Computed properties of Ni10AlGaAs2 (I4/mmm)

Ni10AlGaAs2 was modelled from Ni5GaAs (P4/mmm; itself a constructed crystal) by replacing 50% of the Ga by Al in an ordered pattern.

Method
Our DFT code relaxed the cell in r2SCAN, with our DFT code's soft PAW datasets, plane waves to 500 eV, Gaussian smearing of 0.1 eV. That geometry also served for the hybrid HSE06 (our DFT code). A copy was also relaxed with PBEsol (our DFT code).

Computing times, on virtual CPUs of a shared AMD EPYC server
Method | k-points | One run
r2SCAN (our DFT code) | 7×7×7 | 81 s on 1 CPU
r2SCAN (VASP) | 7×7×7 | not given
PBEsol (our DFT code) | 7×7×7 | 49 s on 1 CPU
HLE17 (VASP) | 7×7×7 | not given
r2SCAN (our DFT code, second run) | 7×7×7 | 46 s on 1 CPU
HSE06 (our DFT code) | 7×7×7 | 71 s on 16 CPUs
PBEsol+DMFT (w2dynamics) | 8×8×8 | not given
One run is the wall time to compute the 14-atom cell from scratch, at fixed geometry with those k-points, plus any analysis of its bands, orbitals and charges, which differs between methods. DMFT's k-points and times are for primitive cells, which can have fewer atoms, and one run covers its bands and all the iterations of its loop.

The properties listed below are for a state with no moment on Ni. HSE06 tends to make a metal's bands too wide and its moments too large, so a GGA is often nearer to measurement. The density of states is a broadened average over interpolated bands, and can be 20% or more from the value at the Fermi level itself.

Properties
Property | Method and value
Formation energy (eV/atom) | r2SCAN gives −0.328, PBEsol gives −0.357
Volume per atom (Å³) | r2SCAN gives 11.88, PBEsol gives 11.77
Bulk modulus (GPa) | PBEsol gives 194
Density of states within 0.4 eV of E_F (states/eV per atom) | r2SCAN gives 0.40, HSE06 gives 0.15, PBEsol gives 0.41
Shear modulus (GPa) | PBEsol gives 88
Debye temperature from elasticity (K) | PBEsol gives 473

It has no band gap in r2SCAN, and the states at the Fermi level are mainly Ni d. It has none in HSE06 either. The machine-learned potential MACE-MPA-0 disagrees on the shear modulus, giving 64 GPa. Dynamical mean-field theory (PBEsol+DMFT in w2dynamics; U = 8.5 eV and J = 0.93 eV on Ni d; a static U of 2 eV on As p) describes the paramagnet at 600 K. Such results depend on U and J, and some true Mott insulators stay metals. The paramagnet is a Fermi liquid. It has a mass enhancement of 1.4 and no large unscreened d moment.

Stability
At 0 K, PBEsol finds no imaginary vibration at the zone centre.

Structure
The crystal is tetragonal (I4/mmm). Its primitive cell in extended XYZ format, in Å:
14
Lattice="-3.6223 3.6223 0 -3.6223 -3.6223 0 3.6223 0 6.3355" pbc="T T T"
Ni 0 0 0
Ni -3.622 0 0
Ni -3.617 -1.811 1.716
Ni -3.627 1.811 1.716
Ni -0.005 1.811 4.619
Ni 0.005 -1.811 4.619
Ni -5.433 0.005 1.716
Ni -1.811 -0.005 1.716
Ni 1.811 -0.005 4.619
Ni -1.811 0.005 4.619
Al -1.811 -1.811 0
Ga -1.811 1.811 0
As 0 0 3.168
As -3.622 0 3.168